Relaxed structures from a DFT study of C on Si's site near the interface of nitrided SiO2 on the polar faces of 4H-SiC

They can include metastable forms and reference structures, such as a clean host or a free molecule. Learned potentials proposed many of the starting structures, and made any amorphous part.

A periodic cell (C84H3N13O62Si121, charge +2), relaxed in r2SCAN:
283
Lattice="11.0972 0 0 -0.4268 11.089 0 -0.4669 -0.38 26.8402" pbc="T T T"
C 7.978 0.709 0.548
C 2.019 2.065 0.714
C 3.276 7.295 0.695
C 0.2 7.956 0.687
C 10.122 2.946 0.798
C 6.336 6.517 0.758
N 4.998 1.384 0.93
C 1.209 5.064 0.869
N 8.37 8.793 0.898
N 5.399 9.574 0.87
N 2.442 10.257 0.949
N 10.535 10.978 0.905
N 7.087 3.613 0.985
N 4.185 4.291 0.982
N 9.243 5.829 1.019
Si 7.097 10.018 1.246
Si 1.569 0.333 1.35
Si 9.719 1.143 1.3
Si 6.672 1.907 1.348
Si 5.021 7.858 1.266
Si 1.985 8.561 1.331
Si 10.041 9.297 1.294
Si 3.748 2.594 1.352
Si 0.757 3.335 1.415
Si 8.77 4.139 1.42
Si 5.833 4.781 1.438
Si 2.938 5.522 1.422
Si 8.042 7.083 1.401
Si 4.133 10.764 1.352
Si -0.165 6.254 1.457
C 9.675 1.142 3.218
C 4.986 7.778 3.196
C 1.982 8.511 3.241
C 10.123 9.251 3.222
C 7.122 10.036 3.188
C 4.135 10.739 3.25
C 1.571 0.389 3.252
C 6.695 1.865 3.255
C 3.701 2.596 3.261
C 0.737 3.341 3.297
C 8.819 4.094 3.305
C 5.843 4.827 3.316
C 2.872 5.571 3.3
C -0.128 6.299 3.323
C 7.972 7.064 3.286
Si 8.828 10.495 3.84
Si 6.269 0.144 3.872
Si 3.281 0.874 3.878
Si 0.291 1.608 3.874
Si 8.393 2.357 3.884
Si 5.404 3.09 3.91
Si 2.449 3.835 3.902
Si 10.536 4.57 3.897
Si 7.543 5.336 3.919
Si 4.575 6.071 3.9
Si 1.585 6.799 3.903
Si 9.68 7.552 3.903
Si 6.69 8.305 3.852
Si 3.705 9.012 3.855
Si 0.718 9.761 3.883
C 6.272 0.14 5.782
C 3.293 0.869 5.779
C 0.294 1.617 5.784
C 8.396 2.359 5.787
C 5.389 3.087 5.829
C 2.438 3.84 5.803
C 10.516 4.601 5.798
C 7.532 5.332 5.809
C 4.568 6.069 5.795
C 1.578 6.806 5.802
C 9.679 7.562 5.799
C 6.687 8.289 5.77
C 3.708 9.007 5.772
C 0.732 9.779 5.813
C 8.83 10.492 5.755
Si 1.608 0.426 6.423
Si 9.678 1.118 6.384
Si 6.689 1.86 6.411
Si 3.673 2.571 6.434
Si 0.727 3.344 6.353
Si 8.807 4.093 6.396
Si 5.824 4.822 6.424
Si 2.868 5.574 6.406
Si -0.137 6.331 6.401
Si 7.968 7.06 6.415
Si 4.99 7.787 6.411
Si 2.007 8.531 6.418
Si 10.118 9.286 6.415
Si 7.126 10.003 6.399
Si 4.145 10.724 6.398
C 0.512 3.558 8.172
C 9.685 1.116 8.267
C 6.682 1.867 8.306
C 8.782 4.12 8.271
C 5.795 4.796 8.317
C 2.867 5.569 8.289
C -0.164 6.354 8.279
C 7.969 7.059 8.312
C 4.99 7.777 8.308
C 2.002 8.537 8.321
C 10.144 9.316 8.313
C 7.129 9.999 8.299
C 4.151 10.716 8.306
C 1.683 0.577 8.374
C 3.525 2.496 8.38
Si 7.979 0.623 8.943
Si 10.032 2.839 8.866
Si 7.096 3.591 8.949
Si 1.162 5.159 8.892
Si 9.252 5.823 8.938
Si 8.422 8.791 8.949
Si -0.086 -0.042 8.974
Si 5.009 1.32 8.966
C 2.344 1.783 9.035
Si 4.084 4.299 8.988
Si 6.256 6.538 8.953
Si 3.296 7.289 8.966
Si 0.294 8.058 8.966
Si 5.437 9.481 8.954
Si 2.477 10.227 8.985
C 2.113 2.013 10.514
C 10.089 2.83 10.698
C 1.173 5.109 10.735
C 7.994 0.63 10.832
C 5.008 1.353 10.836
C 7.139 3.594 10.831
C 9.275 5.802 10.831
C 6.278 6.542 10.842
C 8.421 8.78 10.837
C 5.423 9.479 10.849
C -0.106 -0.096 10.854
C 4.15 4.332 10.869
C 3.286 7.268 10.864
C 0.286 8.021 10.862
C 2.441 10.218 10.869
Si 0.754 3.318 11.056
Si 3.73 2.602 11.444
Si 8.869 4.066 11.438
Si 7.993 7.048 11.447
Si 1.594 0.373 11.49
Si 9.708 1.141 11.45
Si 6.715 1.872 11.458
Si 5.875 4.825 11.495
Si 2.849 5.544 11.505
Si -0.12 6.277 11.492
Si 4.993 7.748 11.51
Si 1.99 8.484 11.505
Si 10.119 9.276 11.494
Si 7.126 9.995 11.472
Si 4.156 10.715 11.487
C 0.8 3.266 12.789
C 9.737 1.163 13.334
C 6.698 1.876 13.315
C 3.697 2.591 13.341
C 8.923 4.036 13.34
C 8.009 7.05 13.304
C 5.919 4.824 13.397
C 2.835 5.493 13.424
C -0.109 6.235 13.427
C 4.979 7.715 13.422
C 1.98 8.474 13.376
C 10.122 9.303 13.391
C 7.12 10.001 13.352
C 4.152 10.701 13.361
C 1.612 0.406 13.464
Si -0.341 4.357 13.837
Si 0.377 1.82 13.866
Si 8.421 2.352 13.938
Si 2.234 3.72 13.859
Si 7.683 5.322 13.933
Si 3.695 8.973 13.946
Si 6.269 0.153 13.968
Si 3.349 0.875 14.006
Si 5.437 3.121 13.996
Si 9.687 7.57 13.969
Si 6.711 8.254 13.99
Si 8.813 10.545 13.962
Si 4.564 5.955 14.068
Si 1.579 6.722 14.1
Si 0.728 9.727 14.079
C 0.75 3.29 15.126
O 7.981 5.433 15.538
H 6.721 8.247 15.469
O 3.643 0.969 15.623
O 8.401 2.191 15.571
O 3.494 8.944 15.562
O 8.562 10.743 15.588
N 6.309 0.412 15.701
N 5.368 3.102 15.745
O 4.553 5.676 15.698
N 9.517 7.766 15.671
N 0.744 9.426 15.817
N 1.648 6.793 15.865
Si 7.932 0.757 16.218
H 0.712 3.284 16.213
Si 5.058 1.464 16.308
Si 2.143 8.437 16.313
Si 9.01 6.303 16.443
Si 5.016 4.496 16.747
O 10.389 5.432 16.684
Si -0.617 8.775 16.71
Si 0.63 6.248 17.193
O 6.139 5.173 17.705
O 0.043 7.68 17.72
O 7.922 0.875 17.79
O 3.918 3.929 17.832
O 8.243 6.756 17.756
O 2.6 8.422 17.833
O 9.762 9.688 17.829
O 4.906 1.521 17.916
Si 6.889 6.346 18.533
O 1.174 5.652 18.615
O 5.977 7.676 18.686
O 0.294 0.638 18.824
Si 3.997 2.593 18.77
O 2.518 1.988 18.975
Si 10.018 10.465 19.227
Si 7.627 0.384 19.299
O 6.034 10.339 19.328
Si 2.481 8.853 19.377
O 2.091 10.42 19.382
Si 1.728 0.735 19.58
Si 5.55 8.832 19.746
O 9.011 -0.248 19.798
O 7.446 5.801 19.938
Si 0.693 6.371 20.038
O 3.961 8.763 20
O 10.152 6.211 20.119
O 1.438 7.832 20.096
O 7.419 1.734 20.154
O 4.635 2.82 20.224
O -0.371 9.796 20.561
Si 8.815 5.519 20.761
O 8.938 3.893 20.881
O 6.244 8.44 21.145
O 1.415 0.855 21.179
Si 7.927 2.711 21.358
O 1.205 5.647 21.399
Si 5.133 2.622 21.749
Si 0.209 10.66 21.833
O 6.555 3.385 21.92
O 5.431 1.074 22.152
O 8.575 6.147 22.223
O 7.582 10.435 22.167
O 8.661 1.839 22.515
Si 6.601 9.206 22.506
O 10.524 0.025 22.779
O 3.989 3.126 22.76
O 1.262 9.893 22.802
Si 8.972 0.325 23.004
Si 1.305 5.781 23
O 5.295 9.803 23.245
O 2.366 6.916 23.449
Si 5.269 0.234 23.525
Si 7.726 6.619 23.491
O 7.332 8.172 23.466
O 1.83 4.373 23.566
O 6.393 5.714 23.671
O -0.087 6.138 23.737
O 3.711 0.227 23.873
Si 3.188 3.664 24.042
Si 2.032 10.353 24.157
O 8.627 0.017 24.579
O 6.13 0.862 24.776
O 4.198 4.681 24.799
Si 5.299 5.859 24.837
O 8.632 6.538 24.812
O 4.591 7.319 24.752
Si 2.992 7.526 24.797
O 2.569 9.06 24.946
O 1.501 0.127 25.132
O 2.652 2.536 25.08
Si 10.124 6.059 25.083
O -0.061 2.161 25.209
O 8.255 2.378 25.357
Si 7.592 0.871 25.496
O 9.982 4.479 25.474
Si 1.42 1.653 25.665
Si 9.726 2.918 25.807
O 2.501 6.706 26.129
O -0.296 7.149 26.127
O 6.141 5.839 26.22
H 0.785 4.69 26.619

A periodic cell (C84H3N13O62Si121, charge +2), relaxed in r2SCAN:
283
Lattice="11.0972 0 0 -0.4268 11.089 0 -0.4669 -0.38 26.8402" pbc="T T T"
C 7.97 0.717 0.545
C 2.007 2.075 0.716
C 3.266 7.302 0.692
C 0.189 7.965 0.682
C 10.111 2.957 0.798
C 6.326 6.527 0.752
N 4.987 1.393 0.926
C 1.195 5.074 0.87
N 8.359 8.803 0.891
N 5.39 9.582 0.865
N 2.431 10.266 0.946
N 10.525 10.989 0.902
N 7.074 3.623 0.976
N 4.172 4.299 0.979
N 9.231 5.84 1.013
Si 7.088 10.026 1.241
Si 1.558 0.341 1.345
Si 9.71 1.154 1.298
Si 6.664 1.917 1.339
Si 3.737 2.603 1.346
Si 5.01 7.866 1.261
Si 1.974 8.567 1.322
Si 10.03 9.306 1.285
Si 4.123 10.771 1.345
Si 0.744 3.347 1.418
Si 8.757 4.152 1.42
Si 5.822 4.791 1.429
Si 2.924 5.531 1.42
Si 8.03 7.093 1.396
Si -0.179 6.268 1.458
C 9.665 1.154 3.217
C 6.688 1.873 3.246
C 4.974 7.785 3.191
C 1.972 8.515 3.233
C 10.109 9.262 3.215
C 7.112 10.045 3.183
C 4.128 10.744 3.242
C 1.56 0.396 3.251
C 3.692 2.605 3.26
C 0.723 3.353 3.302
C 8.806 4.108 3.3
C 5.83 4.84 3.307
C 2.859 5.578 3.3
C -0.143 6.31 3.319
C 7.959 7.076 3.279
Si 6.678 8.316 3.847
Si 3.694 9.017 3.848
Si 8.819 10.507 3.836
Si 6.262 0.153 3.864
Si 3.276 0.876 3.862
Si 0.281 1.62 3.87
Si 8.385 2.372 3.879
Si 5.402 3.101 3.891
Si 2.434 3.843 3.899
Si 10.518 4.587 3.909
Si 7.528 5.35 3.913
Si 4.561 6.079 3.895
Si 1.568 6.805 3.898
Si 9.665 7.565 3.897
Si 0.705 9.759 3.865
C 6.265 0.15 5.775
C 3.292 0.869 5.769
C 0.29 1.622 5.791
C 8.389 2.374 5.784
C 5.398 3.098 5.81
C 2.43 3.84 5.812
C 10.514 4.6 5.802
C 7.514 5.35 5.803
C 4.549 6.076 5.793
C 1.562 6.811 5.799
C 9.66 7.578 5.794
C 6.671 8.303 5.765
C 3.697 9.011 5.766
C 0.719 9.768 5.795
C 8.821 10.508 5.754
Si 1.6 0.402 6.357
Si 9.667 1.134 6.382
Si 6.688 1.865 6.407
Si 3.696 2.577 6.368
Si 0.702 3.364 6.356
Si 8.787 4.116 6.383
Si 5.808 4.836 6.42
Si 2.849 5.583 6.403
Si -0.163 6.347 6.387
Si 7.948 7.078 6.41
Si 4.977 7.794 6.406
Si 2 8.531 6.414
Si 10.102 9.3 6.411
Si 7.117 10.013 6.395
Si 4.147 10.721 6.395
C 1.722 0.518 8.334
C 9.684 1.161 8.271
C 6.679 1.869 8.305
C 3.589 2.459 8.34
C 0.593 3.473 8.259
C 8.732 4.152 8.259
C 5.749 4.797 8.318
C 2.82 5.566 8.292
C -0.2 6.402 8.267
C 7.942 7.083 8.311
C 4.974 7.775 8.305
C 1.997 8.539 8.32
C 10.14 9.36 8.315
C 7.129 10.013 8.296
C 4.166 10.7 8.303
C 2.289 1.841 8.684
Si 7.976 0.636 8.941
Si 9.907 2.901 8.875
Si 7.053 3.604 8.938
Si 1.093 5.282 8.903
Si 9.213 5.858 8.928
Si 8.418 8.815 8.947
Si -0.074 0.005 8.968
Si 5.017 1.297 8.961
Si 4.035 4.282 8.979
Si 6.23 6.539 8.951
Si 3.281 7.289 8.964
Si 0.277 8.1 8.955
Si 5.443 9.474 8.954
Si 2.499 10.219 8.981
C 1.331 2.766 9.211
C 9.997 2.882 10.696
C 1.113 5.196 10.733
C 8.014 0.631 10.833
C 5.025 1.309 10.844
C 7.091 3.591 10.825
C 9.246 5.827 10.822
C 6.25 6.51 10.844
C 8.448 8.806 10.839
C 0.002 0.014 10.864
C 4.036 4.212 10.877
C 3.284 7.243 10.865
C 0.284 8.065 10.856
C 5.451 9.45 10.856
C 2.483 10.196 10.877
Si 0.64 3.427 10.96
Si 9.729 1.171 11.444
Si 8.802 4.1 11.431
Si 7.976 7.061 11.442
Si 6.719 1.861 11.463
Si 5.813 4.778 11.496
Si 2.816 5.521 11.5
Si -0.158 6.339 11.485
Si 4.99 7.726 11.512
Si 1.999 8.476 11.508
Si 10.162 9.336 11.495
Si 7.146 9.996 11.476
Si 4.195 10.674 11.498
Si 1.771 0.419 11.612
Si 3.685 2.417 11.566
C 0.883 3.185 12.673
C 9.757 1.163 13.322
C 6.718 1.865 13.325
C 8.924 4.036 13.321
C 8.007 7.049 13.3
C 3.743 2.558 13.441
C 5.913 4.803 13.397
C 2.833 5.473 13.413
C -0.109 6.233 13.407
C 4.984 7.696 13.427
C 1.989 8.455 13.384
C 10.142 9.307 13.395
C 7.14 9.996 13.359
C 4.173 10.683 13.388
C 1.648 0.367 13.562
Si 0.403 1.791 13.824
Si 2.261 3.695 13.819
Si -0.328 4.345 13.751
Si 8.442 2.347 13.932
Si 7.681 5.32 13.923
Si 6.294 0.142 13.985
Si 5.468 3.103 14.035
Si 9.687 7.568 13.964
Si 6.714 8.249 13.992
Si 3.705 8.95 13.958
Si 8.835 10.544 13.962
Si 3.382 0.844 14.098
Si 4.564 5.934 14.068
Si 1.581 6.701 14.096
Si 0.745 9.703 14.112
C 0.746 3.295 15.022
O 7.974 5.423 15.529
H 6.725 8.242 15.471
O 8.442 2.194 15.566
O 3.5 8.91 15.574
O 8.607 10.749 15.589
N 6.356 0.405 15.718
O 3.696 0.929 15.707
O 4.546 5.644 15.696
N 9.523 7.747 15.668
N 5.426 3.088 15.784
N 0.756 9.386 15.843
N 1.647 6.755 15.863
H 0.674 3.315 16.106
Si 7.979 0.762 16.223
Si 2.152 8.394 16.324
Si 5.118 1.453 16.353
Si 9.015 6.28 16.434
O 10.39 5.401 16.671
Si -0.613 8.744 16.723
Si 5.029 4.483 16.76
Si 0.628 6.213 17.194
O 6.137 5.182 17.714
O 0.038 7.641 17.727
O 7.967 0.888 17.794
O 3.925 3.911 17.835
O 8.259 6.734 17.753
O 2.614 8.357 17.841
O 9.764 9.657 17.84
O 4.972 1.526 17.962
Si 6.9 6.35 18.534
O 1.17 5.62 18.618
O 6.001 7.69 18.673
O 0.304 0.615 18.815
Si 4.016 2.583 18.783
O 2.545 1.95 18.955
Si 10.025 10.448 19.23
Si 7.644 0.388 19.298
O 6.046 10.347 19.311
Si 2.494 8.821 19.375
O 2.093 10.385 19.355
Si 1.744 0.705 19.563
Si 5.567 8.84 19.735
O 9.02 -0.255 19.803
O 7.447 5.808 19.942
Si 0.695 6.35 20.04
O 3.978 8.757 19.994
O 10.154 6.207 20.122
O 1.452 7.806 20.102
O 7.426 1.733 20.159
O 4.622 2.837 20.244
O -0.363 9.782 20.564
Si 8.815 5.519 20.764
O 8.936 3.894 20.881
O 6.265 8.452 21.132
O 1.439 0.834 21.162
Si 7.928 2.713 21.362
O 1.201 5.627 21.403
Si 5.13 2.629 21.762
Si 0.218 10.655 21.83
O 6.556 3.384 21.926
O 5.421 1.077 22.153
O 8.572 6.147 22.225
O 7.587 10.446 22.173
O 8.666 1.847 22.521
Si 6.607 9.213 22.5
O 10.532 0.038 22.768
O 3.991 3.133 22.776
O 1.262 9.891 22.809
Si 8.981 0.333 23.006
Si 1.297 5.778 23.004
O 5.292 9.802 23.23
O 2.356 6.919 23.446
Si 5.267 0.23 23.523
Si 7.72 6.623 23.489
O 7.333 8.177 23.461
O 1.824 4.375 23.58
O 6.382 5.723 23.665
O -0.097 6.14 23.734
O 3.712 0.222 23.886
Si 3.185 3.67 24.056
Si 2.027 10.354 24.166
O 8.64 0.025 24.582
O 4.58 7.328 24.745
O 6.135 0.855 24.769
O 4.194 4.689 24.809
Si 5.292 5.87 24.835
O 8.623 6.539 24.812
Si 2.98 7.527 24.796
O 2.552 9.058 24.956
O 1.494 0.134 25.134
O 2.649 2.538 25.088
Si 10.116 6.064 25.082
O -0.068 2.168 25.209
O 8.249 2.384 25.354
Si 7.594 0.874 25.494
O 9.976 4.484 25.471
Si 1.411 1.66 25.668
Si 9.719 2.926 25.807
O 2.494 6.702 26.125
O -0.305 7.159 26.12
O 6.138 5.857 26.214
H 0.771 4.699 26.62

A periodic cell (C84H3N13O62Si121, charge +3, net moment 1 μB), relaxed in r2SCAN:
283
Lattice="11.0972 0 0 -0.4268 11.089 0 -0.4669 -0.38 26.8402" pbc="T T T"
C 7.971 0.717 0.543
C 2.007 2.075 0.715
C 6.329 6.527 0.749
C 3.268 7.302 0.689
C 0.191 7.965 0.679
C 10.112 2.956 0.795
N 4.989 1.393 0.925
C 1.197 5.074 0.869
N 8.36 8.804 0.89
N 5.392 9.582 0.863
N 2.433 10.267 0.946
N 10.527 10.989 0.901
N 7.077 3.623 0.977
N 4.174 4.299 0.979
N 9.233 5.84 1.013
Si 7.089 10.027 1.234
Si 1.559 0.342 1.338
Si 9.71 1.155 1.291
Si 6.666 1.917 1.333
Si 3.738 2.603 1.339
Si 5.012 7.866 1.253
Si 1.975 8.567 1.316
Si 10.031 9.306 1.277
Si 4.125 10.771 1.338
Si 0.745 3.346 1.412
Si 8.759 4.152 1.415
Si 5.824 4.792 1.423
Si 2.926 5.531 1.414
Si 8.033 7.093 1.39
Si -0.176 6.267 1.453
C 1.562 0.396 3.25
C 9.667 1.153 3.216
C 6.69 1.874 3.245
C 4.977 7.786 3.189
C 1.974 8.515 3.232
C 10.111 9.261 3.212
C 7.114 10.045 3.181
C 4.13 10.744 3.24
C 3.694 2.605 3.259
C 0.725 3.353 3.301
C 8.808 4.108 3.299
C 5.833 4.841 3.306
C 2.861 5.579 3.298
C -0.141 6.309 3.318
C 7.961 7.076 3.277
Si 6.68 8.316 3.84
Si 3.696 9.017 3.84
Si 8.82 10.506 3.829
Si 6.264 0.154 3.857
Si 3.278 0.877 3.852
Si 0.282 1.62 3.862
Si 8.388 2.372 3.873
Si 5.405 3.102 3.882
Si 2.436 3.845 3.891
Si 10.521 4.586 3.904
Si 7.532 5.351 3.905
Si 4.563 6.08 3.888
Si 1.57 6.805 3.891
Si 9.668 7.564 3.89
Si 0.707 9.759 3.856
C 6.266 0.151 5.775
C 3.293 0.87 5.767
C 0.291 1.623 5.791
C 8.392 2.374 5.784
C 5.402 3.101 5.807
C 2.432 3.843 5.811
C 10.518 4.599 5.803
C 7.519 5.35 5.801
C 4.553 6.078 5.791
C 1.564 6.812 5.798
C 9.662 7.576 5.792
C 6.673 8.304 5.764
C 3.698 9.013 5.766
C 0.719 9.767 5.793
C 8.821 10.508 5.753
Si 1.599 0.401 6.338
Si 3.699 2.581 6.348
Si 9.668 1.133 6.373
Si 6.69 1.867 6.398
Si 0.705 3.363 6.352
Si 8.791 4.115 6.375
Si 5.813 4.84 6.408
Si 2.852 5.586 6.394
Si -0.16 6.346 6.38
Si 7.951 7.078 6.401
Si 4.98 7.796 6.399
Si 2.001 8.531 6.405
Si 10.101 9.298 6.4
Si 7.117 10.013 6.387
Si 4.148 10.723 6.385
C 1.721 0.517 8.332
C 9.684 1.159 8.272
C 6.681 1.873 8.304
C 3.593 2.463 8.337
C 0.601 3.469 8.267
C 8.739 4.151 8.258
C 5.758 4.803 8.313
C 2.824 5.571 8.292
C -0.196 6.399 8.267
C 7.946 7.083 8.309
C 4.976 7.779 8.305
C 1.996 8.541 8.32
C 10.138 9.355 8.312
C 7.127 10.014 8.296
C 4.163 10.705 8.306
C 2.296 1.839 8.666
Si 7.974 0.636 8.933
Si 5.017 1.307 8.94
Si 9.913 2.898 8.871
Si 7.06 3.609 8.93
Si 1.099 5.279 8.898
Si 9.217 5.857 8.923
Si 6.234 6.546 8.942
Si 0.276 8.096 8.948
Si 8.415 8.813 8.939
Si 5.44 9.479 8.948
Si -0.081 -0.004 8.951
Si 4.048 4.296 8.959
Si 3.282 7.296 8.956
Si 2.49 10.225 8.963
C 1.349 2.753 9.212
C 10.007 2.873 10.696
C 1.124 5.188 10.733
C 8.002 0.632 10.831
C 5.008 1.33 10.837
C 7.1 3.599 10.823
C 9.25 5.825 10.822
C 6.256 6.531 10.841
C 8.43 8.802 10.837
C -0.044 -0.02 10.86
C 4.074 4.269 10.867
C 3.283 7.26 10.863
C 0.279 8.059 10.856
C 5.434 9.469 10.855
C 2.463 10.219 10.875
Si 0.647 3.422 10.959
Si 9.71 1.169 11.45
Si 8.815 4.099 11.431
Si 7.979 7.061 11.445
Si 6.733 1.873 11.465
Si 5.853 4.814 11.501
Si 2.818 5.544 11.504
Si -0.155 6.329 11.487
Si 4.989 7.741 11.514
Si 1.988 8.466 11.514
Si 10.13 9.3 11.502
Si 7.133 9.998 11.478
Si 4.18 10.69 11.504
Si 3.869 2.566 11.6
Si 1.636 0.243 11.662
C 0.902 3.164 12.669
C 9.756 1.158 13.325
C 6.721 1.867 13.325
C 8.929 4.032 13.322
C 8.008 7.048 13.302
C 3.747 2.567 13.435
C 5.923 4.81 13.4
C 2.837 5.476 13.413
C -0.106 6.227 13.409
C 4.983 7.7 13.428
C 1.985 8.452 13.386
C 10.135 9.298 13.401
C 7.135 9.996 13.359
C 4.169 10.685 13.384
C 1.636 0.354 13.562
Si 0.397 1.791 13.825
Si 2.26 3.703 13.818
Si -0.328 4.345 13.751
Si 8.446 2.345 13.94
Si 7.691 5.321 13.932
Si 6.293 0.143 13.99
Si 9.684 7.559 13.977
Si 6.714 8.248 13.998
Si 3.702 8.949 13.964
Si 8.828 10.538 13.97
Si 3.385 0.839 14.082
Si 5.496 3.113 14.054
Si 4.567 5.939 14.076
Si 1.581 6.697 14.107
Si 0.735 9.676 14.134
C 0.753 3.29 15.018
O 7.98 5.416 15.534
H 6.724 8.242 15.477
O 8.438 2.19 15.569
O 3.493 8.916 15.575
O 8.596 10.746 15.592
N 6.346 0.409 15.716
O 3.683 0.945 15.687
O 4.543 5.643 15.697
N 9.521 7.742 15.675
N 5.423 3.092 15.788
N 1.65 6.751 15.867
N 0.753 9.378 15.853
H 0.675 3.319 16.102
Si 7.97 0.759 16.235
Si 2.154 8.386 16.34
Si 5.106 1.453 16.356
Si 9.016 6.274 16.449
O 10.394 5.395 16.668
Si -0.62 8.738 16.739
Si 5.024 4.49 16.775
Si 0.63 6.205 17.206
O 6.134 5.188 17.718
O 0.04 7.634 17.73
O 7.95 0.886 17.801
O 3.917 3.908 17.833
O 8.254 6.734 17.757
O 2.622 8.343 17.85
O 9.759 9.655 17.846
O 4.953 1.522 17.957
Si 6.896 6.355 18.548
O 1.173 5.613 18.624
O 5.994 7.693 18.679
O 0.293 0.614 18.82
Si 4.002 2.581 18.79
O 2.532 1.947 18.951
Si 10.018 10.446 19.242
Si 7.633 0.387 19.312
O 6.033 10.35 19.317
O 2.081 10.379 19.337
Si 2.49 8.818 19.386
Si 1.736 0.7 19.565
Si 5.56 8.841 19.748
O 9.009 -0.264 19.803
O 7.447 5.811 19.95
O 3.972 8.76 20.006
O 10.155 6.2 20.121
Si 0.695 6.343 20.052
O 1.446 7.802 20.103
O 7.423 1.736 20.163
O 4.617 2.834 20.243
O -0.367 9.779 20.57
Si 8.816 5.52 20.774
O 8.931 3.895 20.887
O 6.265 8.452 21.139
O 1.444 0.824 21.164
Si 7.923 2.716 21.37
O 1.205 5.619 21.409
Si 5.124 2.629 21.766
Si 0.216 10.651 21.837
O 6.548 3.388 21.926
O 5.417 1.078 22.155
O 8.578 6.156 22.229
O 7.583 10.449 22.174
O 8.659 1.849 22.527
Si 6.606 9.215 22.507
O 10.53 0.045 22.767
O 3.98 3.134 22.773
O 1.257 9.884 22.816
Si 8.979 0.335 23.008
Si 1.3 5.777 23.011
O 5.29 9.803 23.234
O 2.361 6.918 23.445
Si 5.263 0.231 23.524
Si 7.722 6.628 23.494
O 7.334 8.182 23.469
O 1.821 4.376 23.596
O 6.386 5.724 23.665
O -0.095 6.146 23.734
O 3.707 0.221 23.886
Si 3.185 3.669 24.059
Si 2.026 10.35 24.169
O 8.639 0.025 24.584
O 6.131 0.857 24.771
O 4.199 4.685 24.81
Si 5.295 5.867 24.833
O 8.623 6.542 24.818
O 4.585 7.326 24.752
Si 2.984 7.526 24.795
O 2.556 9.056 24.961
O 1.493 0.13 25.14
O 2.653 2.535 25.093
Si 10.117 6.066 25.081
O -0.068 2.167 25.207
O 8.248 2.387 25.356
Si 7.592 0.877 25.489
O 9.979 4.486 25.472
Si 1.411 1.659 25.663
Si 9.72 2.927 25.801
O 2.495 6.699 26.125
O -0.3 7.157 26.122
O 6.143 5.852 26.214
H 0.773 4.698 26.618
